Relaxed structures from a DFT study of these cases:
- a single Ru adatom on Ru(0001), with a full layer of H in fcc hollows
- a 2-atom Ru cluster on Ru(0001), with a full layer of H in fcc hollows
- a 3-atom Ru cluster on Ru(0001), with a full layer of H in fcc hollows

They can include metastable forms and reference structures, such as a clean host or a free molecule. Learned potentials proposed many of the starting structures, and made any amorphous part.

A slab (H16Ru65, net moment 3.3 μB), relaxed in r2SCAN+rVV10 with the first 32 atoms held:
81
Lattice="10.788 0 0 -5.394 9.3427 0 0 0 25.9" pbc="T T F"
Ru -0.002 1.559 2
Ru 2.695 1.559 2
Ru 5.392 1.559 2
Ru 8.089 1.559 2
Ru -1.35 3.894 2
Ru 1.347 3.894 2
Ru 4.044 3.894 2
Ru 6.741 3.894 2
Ru -2.699 6.23 2
Ru -0.002 6.23 2
Ru 2.695 6.23 2
Ru 5.392 6.23 2
Ru -4.047 8.566 2
Ru -1.35 8.566 2
Ru 1.347 8.566 2
Ru 4.044 8.566 2
Ru 1.347 0.78 4.126
Ru 4.044 0.78 4.126
Ru 6.741 0.78 4.126
Ru 9.438 0.78 4.126
Ru -0.002 3.116 4.126
Ru 2.695 3.116 4.126
Ru 5.392 3.116 4.126
Ru 8.089 3.116 4.126
Ru -1.35 5.452 4.126
Ru 1.347 5.452 4.126
Ru 4.044 5.452 4.126
Ru 6.741 5.452 4.126
Ru -2.699 7.787 4.126
Ru -0.002 7.787 4.126
Ru 2.695 7.787 4.126
Ru 5.392 7.787 4.126
Ru 0.001 1.556 6.236
Ru 2.693 1.563 6.236
Ru 5.394 1.56 6.227
Ru 8.095 1.563 6.234
Ru -1.345 3.898 6.227
Ru 1.35 3.899 6.238
Ru 4.047 3.88 6.218
Ru 6.747 3.898 6.234
Ru -2.7 6.233 6.236
Ru 0.004 6.231 6.239
Ru 2.696 6.231 6.209
Ru 5.399 6.232 6.244
Ru -4.048 8.565 6.243
Ru -1.348 8.562 6.236
Ru 1.335 8.577 6.217
Ru 4.048 8.571 6.244
Ru 1.349 0.784 8.346
Ru 4.055 0.787 8.341
Ru 6.746 0.774 8.336
Ru 0.005 3.124 8.341
Ru 2.696 3.103 8.346
Ru 5.39 3.124 8.335
Ru 8.093 3.118 8.342
Ru 4.095 5.402 8.294
Ru -1.34 5.453 8.342
Ru -2.693 7.788 8.346
Ru -0.012 7.794 8.347
Ru 2.677 7.858 8.293
Ru 9.448 0.808 8.351
Ru 6.77 5.446 8.351
Ru 1.368 5.463 8.392
Ru 5.353 7.764 8.45
H 0.018 0 9.382
H 2.694 0.001 9.372
H 5.398 0.004 9.386
H 8.1 0.046 9.383
H -1.346 2.342 9.384
H 1.35 2.342 9.384
H 4.048 2.341 9.386
H 6.734 2.333 9.359
H -2.692 4.674 9.385
H 0.018 4.684 9.385
H 5.435 4.66 9.383
H -4.037 7.027 9.381
H -1.345 7.01 9.384
H 2.633 4.706 9.529
H 1.339 6.936 9.53
H 4.709 7.384 10.078
Ru 3.14 6.492 10.265

A slab (H16Ru65, net moment 2.8 μB), relaxed in r2SCAN+rVV10 with the first 32 atoms held:
81
Lattice="10.788 0 0 -5.394 9.3427 0 0 0 25.9" pbc="T T F"
Ru -0.002 1.559 2
Ru 2.695 1.559 2
Ru 5.392 1.559 2
Ru 8.089 1.559 2
Ru -1.35 3.894 2
Ru 1.347 3.894 2
Ru 4.044 3.894 2
Ru 6.741 3.894 2
Ru -2.699 6.23 2
Ru -0.002 6.23 2
Ru 2.695 6.23 2
Ru 5.392 6.23 2
Ru -4.047 8.566 2
Ru -1.35 8.566 2
Ru 1.347 8.566 2
Ru 4.044 8.566 2
Ru 1.347 0.78 4.126
Ru 4.044 0.78 4.126
Ru 6.741 0.78 4.126
Ru 9.438 0.78 4.126
Ru -0.002 3.116 4.126
Ru 2.695 3.116 4.126
Ru 5.392 3.116 4.126
Ru 8.089 3.116 4.126
Ru -1.35 5.452 4.126
Ru 1.347 5.452 4.126
Ru 4.044 5.452 4.126
Ru 6.741 5.452 4.126
Ru -2.699 7.787 4.126
Ru -0.002 7.787 4.126
Ru 2.695 7.787 4.126
Ru 5.392 7.787 4.126
Ru -0.003 1.561 6.237
Ru 2.692 1.557 6.234
Ru 5.395 1.557 6.234
Ru 8.09 1.561 6.237
Ru -1.351 3.897 6.232
Ru 1.348 3.894 6.232
Ru 4.043 3.898 6.234
Ru 6.739 3.894 6.232
Ru -2.697 6.229 6.232
Ru -0.004 6.229 6.232
Ru 2.693 6.23 6.238
Ru 5.394 6.23 6.238
Ru -4.046 8.564 6.237
Ru -1.351 8.568 6.232
Ru 1.345 8.564 6.237
Ru 4.043 8.566 6.2
Ru 4.044 0.776 8.343
Ru 9.437 0.793 8.332
Ru 0.002 3.122 8.341
Ru 2.691 3.118 8.344
Ru 5.396 3.118 8.343
Ru 8.085 3.122 8.341
Ru 1.343 5.445 8.342
Ru 6.744 5.445 8.342
Ru -1.35 5.452 8.349
Ru -2.692 7.787 8.341
Ru -0.008 7.788 8.341
Ru 2.683 7.781 8.331
Ru 5.405 7.78 8.331
Ru 1.35 0.782 8.358
Ru 6.737 0.782 8.357
Ru 4.044 5.449 8.359
H 2.697 0.004 9.385
H 5.39 0.004 9.385
H 1.349 2.338 9.384
H 4.043 2.338 9.368
H 6.738 2.338 9.385
H -1.35 2.351 9.368
H -2.698 4.673 9.38
H -0.002 4.673 9.38
H 2.696 4.67 9.385
H 5.391 4.67 9.385
H -4.034 7.001 9.368
H -1.35 7.009 9.379
H 1.335 7.001 9.368
H 0.091 0.057 9.604
H 8.003 0.056 9.599
H 4.046 6.894 9.607
Ru 4.047 8.559 10.369

A slab (H16Ru65, net moment 1.3 μB), relaxed in RPBE with the first 32 atoms held:
81
Lattice="10.788 0 0 -5.394 9.3427 0 0 0 25.9" pbc="T T F"
Ru -0.002 1.559 2
Ru 2.695 1.559 2
Ru 5.392 1.559 2
Ru 8.089 1.559 2
Ru -1.35 3.894 2
Ru 1.347 3.894 2
Ru 4.044 3.894 2
Ru 6.741 3.894 2
Ru -2.699 6.23 2
Ru -0.002 6.23 2
Ru 2.695 6.23 2
Ru 5.392 6.23 2
Ru -4.047 8.566 2
Ru -1.35 8.566 2
Ru 1.347 8.566 2
Ru 4.044 8.566 2
Ru 1.347 0.78 4.126
Ru 4.044 0.78 4.126
Ru 6.741 0.78 4.126
Ru 9.438 0.78 4.126
Ru -0.002 3.116 4.126
Ru 2.695 3.116 4.126
Ru 5.392 3.116 4.126
Ru 8.089 3.116 4.126
Ru -1.35 5.452 4.126
Ru 1.347 5.452 4.126
Ru 4.044 5.452 4.126
Ru 6.741 5.452 4.126
Ru -2.699 7.787 4.126
Ru -0.002 7.787 4.126
Ru 2.695 7.787 4.126
Ru 5.392 7.787 4.126
Ru -0.001 1.555 6.286
Ru 2.694 1.565 6.293
Ru 5.395 1.56 6.274
Ru 8.096 1.562 6.284
Ru -1.345 3.898 6.273
Ru 1.349 3.901 6.287
Ru 4.048 3.883 6.26
Ru 6.747 3.899 6.284
Ru -2.702 6.233 6.286
Ru 0.005 6.229 6.287
Ru 2.693 6.229 6.251
Ru 5.397 6.233 6.3
Ru -4.047 8.566 6.289
Ru -1.345 8.561 6.293
Ru 1.338 8.575 6.26
Ru 4.049 8.569 6.3
Ru 1.351 0.782 8.438
Ru 4.057 0.788 8.438
Ru 6.746 0.768 8.424
Ru 9.451 0.807 8.445
Ru 0.006 3.124 8.431
Ru 2.696 3.105 8.426
Ru 5.384 3.127 8.424
Ru 8.094 3.118 8.44
Ru 4.074 5.418 8.381
Ru 6.771 5.449 8.445
Ru -1.339 5.454 8.431
Ru -2.695 7.79 8.438
Ru -0.01 7.793 8.428
Ru 2.682 7.83 8.38
Ru 1.388 5.474 8.507
Ru 5.355 7.766 8.587
H 0.021 0.005 9.513
H 2.698 0.003 9.487
H 5.404 0.002 9.498
H 8.098 0.027 9.481
H -1.351 2.345 9.498
H 4.05 2.348 9.497
H 6.734 2.333 9.466
H 1.349 2.35 9.49
H -2.692 4.669 9.498
H 0.02 4.685 9.492
H 5.418 4.667 9.481
H -4.033 7.027 9.513
H -1.338 7.005 9.491
H 2.592 4.856 9.847
H 1.451 6.839 9.835
H 4.735 7.403 10.223
Ru 3.132 6.484 10.429

A slab (H16Ru65), relaxed in PBEsol with the first 32 atoms held:
81
Lattice="10.788 0 0 -5.394 9.3427 0 0 0 25.9" pbc="T T F"
Ru -0.002 1.559 2
Ru 2.695 1.559 2
Ru 5.392 1.559 2
Ru 8.089 1.559 2
Ru -1.35 3.894 2
Ru 1.347 3.894 2
Ru 4.044 3.894 2
Ru 6.741 3.894 2
Ru -2.699 6.23 2
Ru -0.002 6.23 2
Ru 2.695 6.23 2
Ru 5.392 6.23 2
Ru -4.047 8.566 2
Ru -1.35 8.566 2
Ru 1.347 8.566 2
Ru 4.044 8.566 2
Ru 1.347 0.78 4.126
Ru 4.044 0.78 4.126
Ru 6.741 0.78 4.126
Ru 9.438 0.78 4.126
Ru -0.002 3.116 4.126
Ru 2.695 3.116 4.126
Ru 5.392 3.116 4.126
Ru 8.089 3.116 4.126
Ru -1.35 5.452 4.126
Ru 1.347 5.452 4.126
Ru 4.044 5.452 4.126
Ru 6.741 5.452 4.126
Ru -2.699 7.787 4.126
Ru -0.002 7.787 4.126
Ru 2.695 7.787 4.126
Ru 5.392 7.787 4.126
Ru 0.002 1.558 6.23
Ru 2.695 1.562 6.231
Ru 5.396 1.561 6.219
Ru 8.096 1.563 6.225
Ru -1.343 3.899 6.218
Ru 1.351 3.896 6.228
Ru 4.047 3.88 6.205
Ru 6.748 3.898 6.224
Ru -2.698 6.234 6.23
Ru 0.002 6.233 6.228
Ru 2.698 6.232 6.217
Ru 5.396 6.229 6.238
Ru -4.048 8.566 6.24
Ru -1.347 8.564 6.231
Ru 1.336 8.576 6.205
Ru 4.045 8.569 6.238
Ru 1.353 0.784 8.333
Ru 4.058 0.789 8.329
Ru 6.751 0.766 8.324
Ru 9.448 0.81 8.337
Ru 0.009 3.131 8.327
Ru 2.696 3.109 8.327
Ru 5.385 3.131 8.324
Ru 8.096 3.12 8.323
Ru 4.142 5.373 8.301
Ru 6.772 5.445 8.337
Ru -1.332 5.453 8.327
Ru -2.692 7.791 8.333
Ru -0.007 7.792 8.327
Ru 2.676 7.911 8.301
Ru 1.344 5.45 8.384
Ru 5.369 7.774 8.433
H 6.734 2.333 9.337
H 0.019 0.01 9.374
H 2.7 0.005 9.36
H 5.4 0.004 9.372
H 8.1 0.087 9.409
H -1.341 2.344 9.366
H 1.351 2.343 9.366
H 4.049 2.343 9.371
H 5.472 4.64 9.409
H -2.689 4.678 9.366
H 0.005 4.677 9.392
H -4.03 7.022 9.375
H -1.344 7.009 9.366
H 2.539 4.761 9.584
H 1.341 6.83 9.583
Ru 3.215 6.53 10.102
H 4.759 7.422 10.155

A slab (H16Ru66), relaxed in r2SCAN+rVV10 with the first 32 atoms held:
82
Lattice="10.788 0 0 -5.394 9.3427 0 0 0 25.9" pbc="T T F"
Ru -0.002 1.559 2
Ru 2.695 1.559 2
Ru 5.392 1.559 2
Ru 8.089 1.559 2
Ru -1.35 3.894 2
Ru 1.347 3.894 2
Ru 4.044 3.894 2
Ru 6.741 3.894 2
Ru -2.699 6.23 2
Ru -0.002 6.23 2
Ru 2.695 6.23 2
Ru 5.392 6.23 2
Ru -4.047 8.566 2
Ru -1.35 8.566 2
Ru 1.347 8.566 2
Ru 4.044 8.566 2
Ru 1.347 0.78 4.126
Ru 4.044 0.78 4.126
Ru 6.741 0.78 4.126
Ru 9.438 0.78 4.126
Ru -0.002 3.116 4.126
Ru 2.695 3.116 4.126
Ru 5.392 3.116 4.126
Ru 8.089 3.116 4.126
Ru -1.35 5.452 4.126
Ru 1.347 5.452 4.126
Ru 4.044 5.452 4.126
Ru 6.741 5.452 4.126
Ru -2.699 7.787 4.126
Ru -0.002 7.787 4.126
Ru 2.695 7.787 4.126
Ru 5.392 7.787 4.126
Ru -0.001 1.538 6.211
Ru 2.695 1.567 6.233
Ru 5.394 1.559 6.23
Ru 8.083 1.555 6.239
Ru -1.354 3.902 6.209
Ru 1.366 3.905 6.202
Ru 6.724 3.896 6.208
Ru -2.694 6.229 6.245
Ru 2.697 6.238 6.228
Ru 5.399 6.23 6.247
Ru -1.354 8.56 6.231
Ru 1.345 8.57 6.242
Ru 4.038 8.57 6.246
Ru 4.03 3.885 6.251
Ru -0.002 6.223 6.255
Ru -4.049 8.569 6.253
Ru 1.351 0.77 8.315
Ru 4.023 0.796 8.345
Ru -0.056 3.036 8.269
Ru 5.38 3.12 8.345
Ru 8.092 3.103 8.314
Ru 4.057 5.466 8.348
Ru 6.729 5.46 8.325
Ru 2.681 7.77 8.348
Ru 6.732 0.777 8.352
Ru 9.444 0.853 8.406
Ru 2.677 3.105 8.371
Ru -1.364 5.426 8.377
Ru 1.356 5.506 8.362
Ru -2.704 7.767 8.356
Ru -0.011 7.787 8.357
Ru 5.391 7.784 8.355
H 2.704 0.004 9.372
H 5.379 0.007 9.371
H 8.117 0.008 9.367
H 10.78 0.001 9.366
H 4.054 2.315 9.39
H 6.779 2.365 9.378
H 5.393 4.659 9.388
H -4.038 7.012 9.392
H -1.35 6.978 9.391
H 1.309 7.039 9.415
H 4.037 7.018 9.393
H 2.684 4.687 9.456
H -2.325 4.453 9.667
Ru 0.983 3.881 10.274
Ru -1.241 2.978 10.395
H 2.08 2.862 10.813
H -0.874 1.614 11.137
H -0.071 3.551 11.656

A slab (H16Ru66, net moment 3.2 μB), relaxed in r2SCAN+rVV10 with the first 32 atoms held:
82
Lattice="10.788 0 0 -5.394 9.3427 0 0 0 25.9" pbc="T T F"
Ru -0.002 1.559 2
Ru 2.695 1.559 2
Ru 5.392 1.559 2
Ru 8.089 1.559 2
Ru -1.35 3.894 2
Ru 1.347 3.894 2
Ru 4.044 3.894 2
Ru 6.741 3.894 2
Ru -2.699 6.23 2
Ru -0.002 6.23 2
Ru 2.695 6.23 2
Ru 5.392 6.23 2
Ru -4.047 8.566 2
Ru -1.35 8.566 2
Ru 1.347 8.566 2
Ru 4.044 8.566 2
Ru 1.347 0.78 4.126
Ru 4.044 0.78 4.126
Ru 6.741 0.78 4.126
Ru 9.438 0.78 4.126
Ru -0.002 3.116 4.126
Ru 2.695 3.116 4.126
Ru 5.392 3.116 4.126
Ru 8.089 3.116 4.126
Ru -1.35 5.452 4.126
Ru 1.347 5.452 4.126
Ru 4.044 5.452 4.126
Ru 6.741 5.452 4.126
Ru -2.699 7.787 4.126
Ru -0.002 7.787 4.126
Ru 2.695 7.787 4.126
Ru 5.392 7.787 4.126
Ru 0.003 1.555 6.246
Ru 2.696 1.558 6.237
Ru 5.388 1.557 6.222
Ru 8.092 1.557 6.231
Ru -1.348 3.893 6.237
Ru 1.352 3.893 6.247
Ru 4.041 3.896 6.226
Ru 6.745 3.895 6.231
Ru -2.697 6.226 6.231
Ru 0.001 6.229 6.231
Ru 2.695 6.231 6.233
Ru 5.393 6.23 6.224
Ru -4.05 8.567 6.226
Ru -1.351 8.57 6.222
Ru 1.349 8.565 6.243
Ru 4.043 8.566 6.233
Ru 1.355 0.783 8.347
Ru 9.429 0.778 8.348
Ru 2.697 3.108 8.347
Ru 5.396 3.131 8.346
Ru 8.108 3.126 8.346
Ru -1.35 5.431 8.346
Ru 1.344 5.46 8.348
Ru 4.042 5.452 8.338
Ru 6.732 5.456 8.336
Ru -2.71 7.776 8.346
Ru 2.691 7.79 8.35
Ru 5.391 7.789 8.338
Ru 4.026 0.791 8.366
Ru 6.766 0.768 8.352
Ru 0.004 3.112 8.352
Ru 0.022 7.771 8.352
H 10.78 0 9.37
H 1.361 2.329 9.395
H 9.433 2.329 9.389
H -2.695 4.67 9.385
H 0.004 4.681 9.389
H 2.694 4.68 9.37
H 5.393 4.689 9.372
H 1.363 7.016 9.404
H 4.037 7.012 9.367
H 6.728 7 9.373
H 2.697 9.326 9.404
H 6.723 2.49 9.496
H -1.491 6.948 9.496
H 4.202 2.534 9.705
H -2.79 9.112 9.701
Ru 5.398 1.41 10.387
Ru -1.22 8.636 10.386
H 4.997 0.229 11.682

A slab (H16Ru66), relaxed in RPBE with the first 32 atoms held:
82
Lattice="10.788 0 0 -5.394 9.3427 0 0 0 25.9" pbc="T T F"
Ru -0.002 1.559 2
Ru 2.695 1.559 2
Ru 5.392 1.559 2
Ru 8.089 1.559 2
Ru -1.35 3.894 2
Ru 1.347 3.894 2
Ru 4.044 3.894 2
Ru 6.741 3.894 2
Ru -2.699 6.23 2
Ru -0.002 6.23 2
Ru 2.695 6.23 2
Ru 5.392 6.23 2
Ru -4.047 8.566 2
Ru -1.35 8.566 2
Ru 1.347 8.566 2
Ru 4.044 8.566 2
Ru 1.347 0.78 4.126
Ru 4.044 0.78 4.126
Ru 6.741 0.78 4.126
Ru 9.438 0.78 4.126
Ru -0.002 3.116 4.126
Ru 2.695 3.116 4.126
Ru 5.392 3.116 4.126
Ru 8.089 3.116 4.126
Ru -1.35 5.452 4.126
Ru 1.347 5.452 4.126
Ru 4.044 5.452 4.126
Ru 6.741 5.452 4.126
Ru -2.699 7.787 4.126
Ru -0.002 7.787 4.126
Ru 2.695 7.787 4.126
Ru 5.392 7.787 4.126
Ru 1.363 3.902 6.249
Ru -0.001 1.545 6.265
Ru 2.694 1.567 6.283
Ru 5.393 1.558 6.277
Ru 8.085 1.556 6.29
Ru -1.351 3.899 6.266
Ru 4.032 3.886 6.297
Ru 6.727 3.896 6.254
Ru -2.695 6.228 6.293
Ru -0.003 6.222 6.307
Ru 2.697 6.237 6.273
Ru 5.397 6.229 6.299
Ru -4.05 8.569 6.302
Ru -1.353 8.561 6.278
Ru 1.345 8.569 6.29
Ru 4.039 8.569 6.291
Ru 1.35 0.768 8.404
Ru 4.026 0.793 8.438
Ru 6.732 0.775 8.444
Ru -0.041 3.049 8.387
Ru 5.383 3.118 8.434
Ru 8.089 3.105 8.409
Ru 4.053 5.462 8.443
Ru 6.73 5.457 8.415
Ru -2.704 7.766 8.448
Ru -0.011 7.785 8.448
Ru 2.683 7.775 8.438
Ru 5.389 7.785 8.449
Ru 9.443 0.841 8.503
Ru 2.673 3.107 8.464
Ru -1.362 5.424 8.478
Ru 1.353 5.49 8.45
H 2.704 0.004 9.482
H 5.38 0.005 9.485
H 8.111 0.007 9.488
H 10.782 0.002 9.488
H 4.047 2.319 9.497
H 6.774 2.361 9.489
H 5.393 4.657 9.497
H -4.04 7.01 9.501
H -1.351 6.981 9.505
H 1.312 7.03 9.515
H 4.036 7.016 9.503
H 2.68 4.68 9.585
H -2.317 4.44 9.794
Ru 0.994 3.894 10.448
Ru -1.255 2.962 10.545
H 2.098 2.897 11.04
H 9.854 1.613 11.361
H -0.099 3.552 11.82

A slab (H16Ru66), relaxed in PBEsol with the first 32 atoms held:
82
Lattice="10.788 0 0 -5.394 9.3427 0 0 0 25.9" pbc="T T F"
Ru -0.002 1.559 2
Ru 2.695 1.559 2
Ru 5.392 1.559 2
Ru 8.089 1.559 2
Ru -1.35 3.894 2
Ru 1.347 3.894 2
Ru 4.044 3.894 2
Ru 6.741 3.894 2
Ru -2.699 6.23 2
Ru -0.002 6.23 2
Ru 2.695 6.23 2
Ru 5.392 6.23 2
Ru -4.047 8.566 2
Ru -1.35 8.566 2
Ru 1.347 8.566 2
Ru 4.044 8.566 2
Ru 1.347 0.78 4.126
Ru 4.044 0.78 4.126
Ru 6.741 0.78 4.126
Ru 9.438 0.78 4.126
Ru -0.002 3.116 4.126
Ru 2.695 3.116 4.126
Ru 5.392 3.116 4.126
Ru 8.089 3.116 4.126
Ru -1.35 5.452 4.126
Ru 1.347 5.452 4.126
Ru 4.044 5.452 4.126
Ru 6.741 5.452 4.126
Ru -2.699 7.787 4.126
Ru -0.002 7.787 4.126
Ru 2.695 7.787 4.126
Ru 5.392 7.787 4.126
Ru 0 1.536 6.204
Ru 2.694 1.568 6.228
Ru 5.393 1.559 6.223
Ru 8.084 1.554 6.231
Ru -1.355 3.902 6.204
Ru 1.367 3.905 6.201
Ru 4.031 3.886 6.241
Ru 6.725 3.896 6.204
Ru -2.695 6.227 6.237
Ru -0.002 6.221 6.249
Ru 2.697 6.238 6.221
Ru 5.399 6.23 6.239
Ru -4.048 8.569 6.243
Ru -1.354 8.56 6.225
Ru 1.346 8.569 6.233
Ru 4.038 8.571 6.238
Ru -0.055 3.036 8.248
Ru 1.35 0.766 8.304
Ru 4.025 0.795 8.331
Ru 6.732 0.775 8.338
Ru 5.382 3.12 8.33
Ru 8.087 3.101 8.301
Ru 4.057 5.466 8.334
Ru 6.729 5.46 8.316
Ru -2.702 7.766 8.34
Ru -0.009 7.788 8.342
Ru 2.683 7.774 8.334
Ru 5.393 7.784 8.34
Ru 9.443 0.851 8.393
Ru 2.681 3.105 8.363
Ru -1.362 5.425 8.365
Ru 1.359 5.511 8.351
H 2.704 0.001 9.358
H 5.378 0.006 9.359
H 8.115 0.009 9.36
H 10.778 0.003 9.362
H 4.055 2.316 9.381
H 6.773 2.361 9.366
H 5.393 4.658 9.374
H -4.039 7.013 9.377
H -1.349 6.981 9.377
H 1.314 7.046 9.404
H 4.038 7.019 9.377
H 2.688 4.689 9.454
H -2.337 4.446 9.653
Ru 0.992 3.88 10.239
Ru -1.234 2.988 10.364
H 2.119 2.859 10.736
H -0.869 1.621 11.115
H -0.044 3.491 11.624

A slab (H16Ru67, net moment 0.6 μB), relaxed in r2SCAN+rVV10 with the first 32 atoms held:
83
Lattice="10.788 0 0 -5.394 9.3427 0 0 0 25.9" pbc="T T F"
Ru -0.002 1.559 2
Ru 2.695 1.559 2
Ru 5.392 1.559 2
Ru 8.089 1.559 2
Ru -1.35 3.894 2
Ru 1.347 3.894 2
Ru 4.044 3.894 2
Ru 6.741 3.894 2
Ru -2.699 6.23 2
Ru -0.002 6.23 2
Ru 2.695 6.23 2
Ru 5.392 6.23 2
Ru -4.047 8.566 2
Ru -1.35 8.566 2
Ru 1.347 8.566 2
Ru 4.044 8.566 2
Ru 1.347 0.78 4.126
Ru 4.044 0.78 4.126
Ru 6.741 0.78 4.126
Ru 9.438 0.78 4.126
Ru -0.002 3.116 4.126
Ru 2.695 3.116 4.126
Ru 5.392 3.116 4.126
Ru 8.089 3.116 4.126
Ru -1.35 5.452 4.126
Ru 1.347 5.452 4.126
Ru 4.044 5.452 4.126
Ru 6.741 5.452 4.126
Ru -2.699 7.787 4.126
Ru -0.002 7.787 4.126
Ru 2.695 7.787 4.126
Ru 5.392 7.787 4.126
Ru -0.018 1.573 6.203
Ru 2.698 1.557 6.247
Ru 1.346 3.898 6.237
Ru 4.041 3.892 6.237
Ru 6.737 3.873 6.204
Ru -2.699 6.219 6.213
Ru -0.005 6.229 6.247
Ru 2.699 6.229 6.237
Ru 5.392 6.234 6.247
Ru -4.057 8.572 6.213
Ru -1.34 8.571 6.213
Ru 1.367 8.573 6.204
Ru 5.375 1.55 6.251
Ru 8.089 1.559 6.263
Ru -1.35 3.914 6.251
Ru 4.06 8.555 6.251
Ru 1.325 0.842 8.297
Ru 6.744 0.786 8.347
Ru 9.432 0.78 8.347
Ru -0.002 3.119 8.339
Ru 5.39 3.114 8.339
Ru 8.093 3.111 8.347
Ru 6.699 5.402 8.297
Ru -2.699 7.787 8.337
Ru 0.063 7.776 8.298
Ru 2.698 7.785 8.34
Ru 4.007 0.72 8.437
Ru 2.704 3.12 8.356
Ru 1.346 5.442 8.356
Ru -1.384 5.514 8.437
Ru 4.036 5.457 8.356
Ru 5.463 7.785 8.438
H 8.092 0.003 9.385
H 1.364 2.342 9.391
H 4.064 2.302 9.383
H 6.74 2.334 9.385
H 9.436 2.34 9.386
H -0.042 4.673 9.382
H 2.696 4.673 9.387
H 5.38 4.686 9.391
H 1.343 6.991 9.392
H 4.064 7.045 9.383
H -2.688 4.741 9.522
H -5.344 9.3 9.523
H -0.066 9.32 9.523
Ru -3.353 6.504 10.369
Ru -1.261 7.864 10.368
Ru -3.484 8.995 10.368
H -1.849 6.537 11.369
H -4.207 7.676 11.369
H -2.041 9.149 11.368

A slab (H16Ru67), relaxed in RPBE with the first 32 atoms held:
83
Lattice="10.788 0 0 -5.394 9.3427 0 0 0 25.9" pbc="T T F"
Ru -0.002 1.559 2
Ru 2.695 1.559 2
Ru 5.392 1.559 2
Ru 8.089 1.559 2
Ru -1.35 3.894 2
Ru 1.347 3.894 2
Ru 4.044 3.894 2
Ru 6.741 3.894 2
Ru -2.699 6.23 2
Ru -0.002 6.23 2
Ru 2.695 6.23 2
Ru 5.392 6.23 2
Ru -4.047 8.566 2
Ru -1.35 8.566 2
Ru 1.347 8.566 2
Ru 4.044 8.566 2
Ru 1.347 0.78 4.126
Ru 4.044 0.78 4.126
Ru 6.741 0.78 4.126
Ru 9.438 0.78 4.126
Ru -0.002 3.116 4.126
Ru 2.695 3.116 4.126
Ru 5.392 3.116 4.126
Ru 8.089 3.116 4.126
Ru -1.35 5.452 4.126
Ru 1.347 5.452 4.126
Ru 4.044 5.452 4.126
Ru 6.741 5.452 4.126
Ru -2.699 7.787 4.126
Ru -0.002 7.787 4.126
Ru 2.695 7.787 4.126
Ru 5.392 7.787 4.126
Ru -0.016 1.571 6.249
Ru 6.738 3.876 6.249
Ru 1.364 8.572 6.249
Ru 2.697 1.555 6.298
Ru 5.377 1.55 6.297
Ru 8.089 1.559 6.314
Ru -1.35 3.912 6.297
Ru 1.346 3.898 6.283
Ru 4.041 3.892 6.283
Ru -2.699 6.222 6.264
Ru -0.006 6.231 6.298
Ru 2.699 6.229 6.283
Ru 5.395 6.234 6.298
Ru -4.055 8.57 6.264
Ru -1.343 8.57 6.264
Ru 4.059 8.556 6.297
Ru 1.326 0.835 8.391
Ru 6.742 0.784 8.439
Ru 9.434 0.779 8.439
Ru -0.002 3.121 8.428
Ru 2.704 3.12 8.447
Ru 5.388 3.113 8.428
Ru 8.092 3.113 8.439
Ru 1.346 5.442 8.447
Ru 6.704 5.407 8.392
Ru 4.036 5.457 8.447
Ru 0.056 7.778 8.392
Ru 2.699 7.785 8.428
Ru 4.011 0.728 8.542
Ru -1.379 5.506 8.541
Ru -2.699 7.787 8.454
Ru 5.454 7.785 8.542
H 8.093 0.001 9.493
H -1.352 2.341 9.493
H 1.363 2.343 9.497
H 4.064 2.313 9.502
H 6.739 2.334 9.493
H -0.033 4.668 9.502
H 2.695 4.673 9.498
H 5.379 4.685 9.497
H 1.343 6.991 9.498
H 4.055 7.038 9.502
H -2.69 4.734 9.644
H -5.348 9.305 9.645
H -0.059 9.322 9.644
Ru -3.357 6.49 10.52
Ru -1.246 7.867 10.519
Ru -3.494 9.006 10.519
H -1.844 6.532 11.531
H -4.215 7.675 11.53
H -2.038 9.157 11.529

A slab (H16Ru67), relaxed in PBEsol with the first 32 atoms held:
83
Lattice="10.788 0 0 -5.394 9.3427 0 0 0 25.9" pbc="T T F"
Ru -0.002 1.559 2
Ru 2.695 1.559 2
Ru 5.392 1.559 2
Ru 8.089 1.559 2
Ru -1.35 3.894 2
Ru 1.347 3.894 2
Ru 4.044 3.894 2
Ru 6.741 3.894 2
Ru -2.699 6.23 2
Ru -0.002 6.23 2
Ru 2.695 6.23 2
Ru 5.392 6.23 2
Ru -4.047 8.566 2
Ru -1.35 8.566 2
Ru 1.347 8.566 2
Ru 4.044 8.566 2
Ru 1.347 0.78 4.126
Ru 4.044 0.78 4.126
Ru 6.741 0.78 4.126
Ru 9.438 0.78 4.126
Ru -0.002 3.116 4.126
Ru 2.695 3.116 4.126
Ru 5.392 3.116 4.126
Ru 8.089 3.116 4.126
Ru -1.35 5.452 4.126
Ru 1.347 5.452 4.126
Ru 4.044 5.452 4.126
Ru 6.741 5.452 4.126
Ru -2.699 7.787 4.126
Ru -0.002 7.787 4.126
Ru 2.695 7.787 4.126
Ru 5.392 7.787 4.126
Ru 5.375 1.548 6.243
Ru -0.018 1.573 6.197
Ru 2.699 1.556 6.24
Ru -1.351 3.915 6.243
Ru 1.345 3.899 6.228
Ru 4.041 3.891 6.228
Ru 6.737 3.874 6.197
Ru -2.7 6.217 6.207
Ru -0.006 6.229 6.24
Ru 2.7 6.229 6.228
Ru 5.393 6.234 6.24
Ru -4.058 8.574 6.207
Ru -1.338 8.571 6.207
Ru 1.367 8.573 6.197
Ru 4.061 8.556 6.243
Ru 8.089 1.559 6.252
Ru 1.321 0.849 8.289
Ru 6.745 0.784 8.334
Ru 9.432 0.782 8.334
Ru -0.003 3.124 8.325
Ru 2.704 3.121 8.341
Ru 5.386 3.111 8.325
Ru 8.091 3.11 8.334
Ru 1.347 5.442 8.341
Ru 6.694 5.395 8.289
Ru 4.035 5.456 8.341
Ru -2.699 7.787 8.308
Ru 0.071 7.775 8.289
Ru 2.703 7.785 8.325
Ru 4.005 0.719 8.429
Ru -1.384 5.516 8.429
Ru 5.465 7.785 8.43
H 8.094 0.001 9.37
H -1.352 2.342 9.37
H 4.06 2.306 9.373
H 6.738 2.333 9.37
H 1.361 2.352 9.381
H -0.037 4.674 9.373
H 2.695 4.673 9.374
H 5.373 4.679 9.381
H 1.352 6.989 9.381
H 4.063 7.039 9.373
H -2.694 4.729 9.509
H -5.351 9.312 9.51
H -0.052 9.321 9.509
Ru -3.34 6.505 10.335
Ru -1.267 7.874 10.334
Ru -3.489 8.985 10.334
H -1.847 6.543 11.346
H -4.204 7.671 11.345
H -2.047 9.148 11.345
